Relaxed structures from a DFT study of the reaction SiH3* → SiH2* + H* (decomposition of an adsorbed fragment; the group's H moves to a surface Si atom that is two bonds from its site) at two neighbouring top atoms (Si-SiH3 and bare Si) on otherwise H-covered 4H-SiC(0001)

They can include metastable forms and reference structures, such as a clean host or a free molecule. Learned potentials proposed many of the starting structures, and made any amorphous part.

A slab (C48H25Si49, net moment 1 μB), relaxed in r2SCAN+rVV10 with the first 36 atoms held:
122
Lattice="10.6518 0 0 -5.3259 9.2247 0 0 0 25" pbc="T T F"
H 1.775 0 6
H 7.101 0 6
H -0.888 1.538 6
H 4.438 1.538 6
H 1.775 3.075 6
H 7.101 3.075 6
H -0.888 4.612 6
H 4.438 4.612 6
H -3.551 6.15 6
H 1.775 6.15 6
H -0.888 7.687 6
H 4.438 7.687 6
C 1.775 0 7.08
C 7.101 0 7.08
C -0.888 1.538 7.08
C 4.438 1.538 7.08
C 1.775 3.075 7.08
C 7.101 3.075 7.08
C -0.888 4.612 7.08
C 4.438 4.612 7.08
C -3.551 6.15 7.08
C 1.775 6.15 7.08
C -0.888 7.687 7.08
C 4.438 7.687 7.08
Si 3.551 0 7.707
Si 8.877 0 7.707
Si 0.888 1.538 7.707
Si 6.213 1.538 7.707
Si -1.775 3.075 7.707
Si 3.551 3.075 7.707
Si 0.888 4.612 7.707
Si 6.213 4.612 7.707
Si -1.775 6.15 7.707
Si 3.551 6.15 7.707
Si -4.438 7.687 7.707
Si 0.888 7.687 7.707
C 3.551 0.001 9.589
C 8.877 0 9.589
C 0.888 1.538 9.589
C 6.213 1.538 9.589
C -1.775 3.075 9.588
C 3.55 3.075 9.589
C 0.888 4.612 9.589
C 6.213 4.612 9.588
C 3.55 6.149 9.589
C -1.775 6.15 9.589
C -4.439 7.687 9.588
C 0.888 7.687 9.589
Si 0 0.001 10.223
Si 5.327 0 10.222
Si 2.663 1.538 10.224
Si 7.989 1.537 10.222
Si 0 3.076 10.223
Si 5.325 3.075 10.223
Si -2.663 4.612 10.221
Si 2.662 4.612 10.225
Si 0.001 6.149 10.224
Si 5.325 6.149 10.22
Si -2.663 7.688 10.221
Si 2.663 7.687 10.223
C 0 0.001 12.113
C 5.328 -0.001 12.111
C 2.663 1.539 12.116
C 7.989 1.538 12.112
C 0 3.076 12.113
C 5.324 3.074 12.114
C -2.662 4.613 12.109
C 2.662 4.612 12.117
C 0.001 6.148 12.115
C 5.324 6.148 12.108
C -2.663 7.689 12.111
C 2.663 7.688 12.113
Si 3.551 0 12.737
Si 8.877 0 12.74
Si 0.889 1.539 12.742
Si 6.214 1.537 12.739
Si -1.775 3.075 12.738
Si 3.549 3.076 12.749
Si 0.888 4.609 12.749
Si 6.215 4.612 12.735
Si -1.776 6.151 12.737
Si 3.55 6.15 12.739
Si 0.888 7.687 12.741
Si 6.212 7.687 12.734
C 3.56 0.001 14.624
C 8.877 0 14.626
C 0.883 1.543 14.628
C 6.215 1.537 14.624
C -1.776 3.076 14.622
C 3.552 3.077 14.638
C 0.885 4.611 14.64
C 6.218 4.612 14.616
C -1.778 6.155 14.618
C 3.55 6.15 14.624
C 0.889 7.687 14.627
C 6.207 7.677 14.619
Si 7.101 0 15.244
Si 4.443 1.538 15.246
Si 9.761 1.538 15.243
Si 7.101 3.076 15.239
Si -0.897 4.618 15.241
Si 4.448 4.618 15.24
Si -3.55 6.147 15.241
Si 1.776 6.15 15.245
Si -0.887 7.685 15.245
Si 4.436 7.687 15.245
Si -3.552 9.219 15.213
Si 1.775 3.073 15.295
H 7.101 0.002 16.735
H 4.449 1.53 16.738
H 9.758 1.543 16.735
H 7.098 3.079 16.731
H -0.935 4.636 16.727
H 4.479 4.644 16.727
H 7.102 6.146 16.732
H 1.783 6.15 16.738
H -0.889 7.682 16.736
H 4.439 7.687 16.736
Si 1.776 2.948 17.675
H 1.688 1.513 18.056
H 3.021 3.511 18.251
H 0.62 3.664 18.266
